Relaxed surfaces of CsAlO2 (Fd-3m)

Miller indices refer to the conventional cell with roughly a = 8.1 Å. A slab's termination, or an adsorbate's site, needn't be the most stable one. Unless it was free, the lattice is the bulk crystal's, which may come from another functional.

A (111) slab (12 Al, 12 Cs and 24 O atoms), relaxed in r2SCAN with the first 18 atoms held:
48
Lattice="5.746 0 0 0 9.9523 0 0 0 30.4547" pbc="T T F"
O 0 0 12.882
O 2.873 4.976 12.882
Cs 2.873 1.659 13.468
Cs 0 6.635 13.468
Al 0 0 14.641
Al 2.873 4.976 14.641
O 0 1.659 15.227
O 1.436 4.147 15.227
O 4.309 4.147 15.227
O 2.873 6.635 15.227
O 1.436 9.123 15.227
O 4.309 9.123 15.227
Al 0 3.317 15.814
Al 2.873 8.294 15.814
Cs 2.873 1.659 16.987
Cs 0 6.635 16.987
O 0 3.317 17.573
O 2.873 8.294 17.573
O 2.873 1.524 8.216
Cs 0 2.46 8.151
Cs 2.873 8.799 8.433
Al 2.873 1.69 9.936
Al 0 6.663 10.356
O 0 8.346 10.43
O 1.456 5.852 10.544
O 4.29 5.852 10.544
O 1.458 0.846 10.611
O 4.288 0.846 10.611
O 2.873 3.311 10.61
Al 0 0.055 11.119
Al 2.873 4.952 11.121
Cs 0 3.265 12.064
Cs 2.873 8.375 12.193
Cs 2.873 4.895 18.262
Cs 0 0.052 18.391
Al 0 3.262 19.336
Al 2.873 8.317 19.334
O 2.873 0.006 19.845
O 1.458 2.471 19.844
O 4.288 2.471 19.844
O 1.456 7.418 19.911
O 4.29 7.418 19.911
O 0 4.923 20.025
Al 0 6.607 20.098
Al 2.873 1.627 20.518
Cs 2.873 4.47 22.021
O 2.873 1.793 22.239
Cs 0 0.857 22.304

A (110) slab (8 Al, 8 Cs and 16 O atoms), relaxed in r2SCAN with the first 14 atoms held:
32
Lattice="5.746 0 0 0 8.1261 0 0 0 27.872" pbc="T T F"
Cs 2.873 0 12.499
Cs 0 2.032 12.499
Al 2.873 4.063 12.499
O 1.436 5.079 12.499
O 4.309 5.079 12.499
Al 0 6.095 12.499
O 2.873 3.047 13.936
O 0 7.11 13.936
Al 0 0 15.372
O 1.436 1.016 15.372
O 4.309 1.016 15.372
Al 2.873 2.032 15.372
Cs 0 4.063 15.372
Cs 2.873 6.095 15.372
Cs 2.873 7.259 7.489
O 0 6.91 8.277
O 1.414 1.033 9.541
O 4.332 1.033 9.541
Cs 0 4.441 9.566
Al 0 8.035 9.576
Al 2.873 1.754 9.953
O 2.873 3.044 11.041
O 0 7.251 11.163
O 2.873 3.188 16.709
O 0 7.107 16.831
Al 0 5.817 17.918
Cs 2.873 0.378 18.306
Al 2.873 3.972 18.296
O 1.459 5.096 18.33
O 4.287 5.096 18.33
O 2.873 2.847 19.595
Cs 0 3.196 20.383

A (100) slab (6 Al, 6 Cs and 12 O atoms), relaxed in r2SCAN:
24
Lattice="5.746 0 0 0 5.746 0 0 0 28.5691" pbc="T T F"
O 1.756 0 8.54
Cs 2.643 2.873 8.5
Al 0.394 0 9.5
O 5.537 1.425 10.23
O 5.537 4.321 10.23
Cs 3.046 0 11.247
Al 5.662 2.873 11.243
O 1.419 2.873 12.158
O 4.322 2.873 12.371
Cs 0.063 0 13.313
Al 2.807 2.873 13.26
O 2.727 1.436 14.285
O 2.727 4.309 14.285
Al 2.807 0 15.309
Cs 0.063 2.873 15.256
O 4.322 0 16.198
O 1.419 0 16.411
Al 5.662 0 17.326
Cs 3.046 2.873 17.322
O 5.537 1.448 18.339
O 5.537 4.298 18.339
Al 0.394 2.873 19.069
O 1.756 2.873 20.029
Cs 2.643 0 20.069

A (331) slab (24 Al, 24 Cs and 48 O atoms), relaxed in r2SCAN with the first 34 atoms held:
96
Lattice="11.492 0 0 2.873 12.5231 0 0 0 27.5655" pbc="T T F"
O 2.873 4.614 11.918
O 8.619 4.614 11.918
Cs 2.873 9.887 12.152
Cs 8.619 9.887 12.152
Al 5.746 7.909 12.618
Al 11.492 7.909 12.618
O 5.746 0.659 12.851
O 11.492 0.659 12.851
O 4.309 6.921 12.851
O 7.182 6.921 12.851
O 10.055 6.921 12.851
O 12.928 6.921 12.851
Al 2.873 5.932 13.084
Al 8.619 5.932 13.084
Cs 5.746 3.955 13.55
Cs 11.492 3.955 13.55
O 5.746 9.228 13.783
O 11.492 9.228 13.783
Cs 2.873 1.977 14.016
Cs 8.619 1.977 14.016
Al 0 0 14.482
Al 5.746 0 14.482
O 2.873 5.273 14.715
O 8.619 5.273 14.715
O 4.309 11.534 14.715
O 7.182 11.534 14.715
O 10.055 11.534 14.715
O 12.928 11.534 14.715
Al 5.746 10.546 14.948
Al 11.492 10.546 14.948
Cs 2.873 8.568 15.414
Cs 8.619 8.568 15.414
O 5.746 1.318 15.647
O 11.492 1.318 15.647
Cs 2.782 1.242 8.326
Cs 8.716 1.285 8.306
Cs 5.731 4.527 8.5
O 5.732 7.515 8.624
O 10.042 10.221 8.966
O 12.912 10.27 8.985
O 2.864 3.906 9.103
O 8.619 3.892 9.11
O 4.334 10.164 9.08
O 7.13 10.166 9.058
Al 2.929 11.03 9.232
Al 8.549 11.013 9.217
Al 5.737 9.058 9.368
Al 11.484 9.595 9.58
Cs 11.492 4.702 9.712
Cs 3.164 6.857 9.71
Cs 8.305 6.855 9.709
O 11.474 0.013 9.997
O 8.646 12.5 10.009
Al 2.903 3.323 10.741
Al 8.587 3.318 10.751
O 4.27 2.222 10.99
O 7.233 2.205 11.018
O 1.459 2.279 10.997
O 10.024 2.262 11.013
O 11.495 8.634 10.951
O 5.747 8.836 11.122
Al 5.741 1.34 11.218
Al 11.498 1.356 11.231
Cs 5.751 11.909 11.628
Cs 11.484 12.077 11.741
Cs 5.754 6.378 15.824
Cs 11.487 6.546 15.937
Al 2.867 4.576 16.335
Al 8.624 4.592 16.347
O 11.491 9.619 16.443
O 7.132 3.727 16.548
O 1.414 3.653 16.568
O 4.341 3.67 16.553
O 10.095 3.71 16.576
O 5.743 9.822 16.614
Al 5.778 2.614 16.814
Al 11.461 2.609 16.825
O 2.891 5.919 17.569
O 8.592 5.955 17.557
Cs 2.872 1.23 17.854
Cs 8.933 11.6 17.857
Cs 14.073 11.598 17.855
Al 5.754 8.86 17.985
Al 11.501 9.397 18.198
Al 2.817 7.425 18.333
Al 8.689 7.442 18.348
O 5.746 2.04 18.456
O 11.501 2.026 18.462
O 10.108 8.289 18.507
O 12.904 8.292 18.486
O 4.326 8.185 18.581
O 7.196 8.234 18.6
O 11.506 10.94 18.942
Cs 8.634 1.405 19.066
Cs 11.583 4.69 19.239
Cs 5.649 4.647 19.26

A (211) slab (14 Al, 14 Cs and 28 O atoms), relaxed in r2SCAN:
56
Lattice="5.746 0 0 0 14.0747 0 0 0 27.9911" pbc="T T F"
Cs 3.614 3.302 7.106
O 4.43 1.015 8.387
Cs 0.193 6.296 8.88
O 3.054 5.147 9.033
O 0.07 12.444 8.986
Al 5.444 0.036 9.27
Al 0.076 10.778 9.347
O 4.384 10.021 9.754
O 1.521 10.058 9.811
Cs 2.953 2.568 10.628
Al 3.008 5.858 10.635
Al 2.965 9.372 10.594
Cs 2.806 12.87 10.646
O 2.943 7.641 10.669
O 0.247 0.446 10.829
O 1.565 5.299 11.518
O 4.435 5.368 11.567
Cs 0.113 8.053 12.127
O 3.015 10.074 12.219
Al 0.123 4.689 12.333
Al 0.085 1.19 12.45
O 0.07 2.927 12.37
Cs 0.004 11.64 12.463
O 4.362 0.568 13.197
O 1.46 0.606 13.366
Al 2.941 10.554 13.923
Cs 2.987 3.527 14.035
O 0.166 5.278 13.996
Cs 2.987 7.029 13.956
O 2.933 12.315 13.996
Al 2.941 0.002 14.068
O 1.46 9.95 14.625
O 4.362 9.988 14.794
Al 0.085 9.366 15.541
Cs 0.004 12.99 15.528
O 0.07 7.629 15.621
Al 0.123 5.867 15.658
O 3.015 0.482 15.773
Cs 0.113 2.503 15.864
O 4.435 5.188 16.424
O 1.565 5.257 16.473
O 0.247 10.11 17.162
O 2.943 2.915 17.322
Cs 2.806 11.761 17.346
Al 2.965 1.184 17.397
Al 3.008 4.698 17.356
Cs 2.953 7.988 17.363
O 1.521 0.498 18.18
O 4.384 0.535 18.237
Al 0.076 13.852 18.644
Al 5.444 10.52 18.721
O 3.054 5.409 18.958
O 0.07 12.187 19.005
Cs 0.193 4.26 19.111
O 4.43 9.541 19.604
Cs 3.614 7.254 20.885
